Relaxed surfaces of CTi2Ag3 (P-3m1)

Miller indices refer to the conventional cell with roughly a = 3.0 Å, c = 11.5 Å. A slab's termination, or an adsorbate's site, needn't be the most stable one. Unless it was free, the lattice is the bulk crystal's, which may come from another functional.

A (0001) slab (3 Ag, 1 C and 2 Ti atoms), relaxed in r2SCAN with the first 2 atoms held:
6
Lattice="3.0339 0 0 -1.5169 2.6274 0 0 0 23.9179" pbc="T T F"
C 0 0 10.808
Ti 0 1.752 11.958
Ag 0 1.752 7.408
Ti 1.517 0.876 9.668
Ag 1.517 0.876 14.258
Ag 0 0 16.54

A (0001) slab with O added as an adsorbate (9 Ag, 3 C, 1 O and 6 Ti atoms), relaxed in r2SCAN with the first 12 atoms held:
19
Lattice="0 5.2548 0 -4.5508 2.6274 0 0 0 23.9179" pbc="T T F"
Ag 0 0 6.128
Ag -1.517 2.627 6.128
Ag -3.034 5.255 6.128
Ag -1.517 0.876 8.41
Ag -3.034 3.503 8.41
Ag 0 3.503 8.41
Ti -3.034 1.752 10.71
Ti 0 1.752 10.71
Ti -1.517 4.379 10.71
C 0 0 11.86
C -1.517 2.627 11.86
C -3.034 5.255 11.86
Ti -1.527 0.882 12.995
Ti -3.024 3.509 12.995
Ti 0 3.492 12.995
Ag -2.945 1.7 15.27
Ag 0 1.854 15.27
Ag -1.606 4.328 15.27
O 0 0 16.332

A (0001) slab with O added as an adsorbate (9 Ag, 3 C, 1 O and 6 Ti atoms), relaxed in r2SCAN with the first 12 atoms held:
19
Lattice="0 5.2548 0 -4.5508 2.6274 0 0 0 23.9179" pbc="T T F"
Ag -3.034 1.752 6.158
Ag 0 1.752 6.158
Ag -1.517 4.379 6.158
Ti -1.517 0.876 8.418
Ti -3.034 3.503 8.418
Ti 0 3.503 8.418
C 0 0 9.558
C -1.517 2.627 9.558
C -3.034 5.255 9.558
Ti -3.034 1.752 10.708
Ti 0 1.752 10.708
Ti -1.517 4.379 10.708
Ag -1.504 0.868 13.022
Ag -3.034 3.518 13.022
Ag -0.013 3.496 13.022
Ag -0.085 0.049 15.314
Ag -1.432 2.676 15.314
Ag -3.034 5.157 15.314
O -3.034 1.752 16.351
